Relaxed point defects in Ag2GeS3 (Cc)

Each is one defect in a periodic cell, named by the atoms that it adds and removes. Nearby atoms may have rearranged, and its site needn't be the most stable one. Unless it was free, the lattice is the bulk crystal's, which may come from another functional.

One S vacancy (Ag16Ge8S23), relaxed in r2SCAN+rVV10:
47
Lattice="-3.484 -6.2119 6.4108 3.484 -6.2119 -6.4108 12.6535 0 0.0056" pbc="T T T"
S 6.119 -5.428 -4.539
S 12.489 -5.446 -4.471
Ag 3.326 -7.813 -3.231
Ag 9.669 -7.835 -3.213
Ge 7.055 -5.245 -2.46
Ag 3.968 -2.951 -2.452
S 9.227 -5.394 -2.382
Ag 13.298 -9.099 -2.289
Ge 13.366 -5.336 -2.347
Ag 10.216 -2.945 -2.293
Ag 7.074 -9.121 -2.239
S 2.909 -5.438 -2.207
S 6.383 -3.274 -1.734
S 3.078 -9.591 -1.578
S 9.454 -9.619 -1.561
S 12.618 -3.4 -1.587
S 5.96 -6.951 -1.355
S 12.437 -7.009 -1.163
Ag 3.11 -4.4 -0.07
Ag 6.349 -10.861 0.035
Ag 12.645 -10.851 -0.027
Ag 9.489 -4.666 0.012
Ag 3.682 -9.54 0.848
Ge 6.805 -7.115 0.757
S 8.977 -7.093 0.811
Ag 6.866 -3.311 0.821
Ge 3.683 -0.938 0.774
Ge 10.02 -0.937 0.778
S 5.861 -0.848 0.839
S 12.197 -0.848 0.839
Ge 0.997 -7.202 0.912
Ag 0.449 -3.36 0.941
Ag 10.051 -9.518 0.968
S -0.211 -9.023 1.56
S 5.976 -8.979 1.62
S 9.256 -2.832 1.61
S 2.894 -2.797 1.681
S -0.445 -5.526 1.903
S 5.763 -5.396 1.868
Ag 2.859 -7.645 2.877
Ag 9.3 -7.808 3.193
S 2.541 -5.38 4.008
S 8.869 -5.377 4.002
Ge 0.352 -5.279 3.974
Ge 6.695 -5.291 3.97
S -0.658 -7.028 5.086
S 5.653 -7.011 5.083
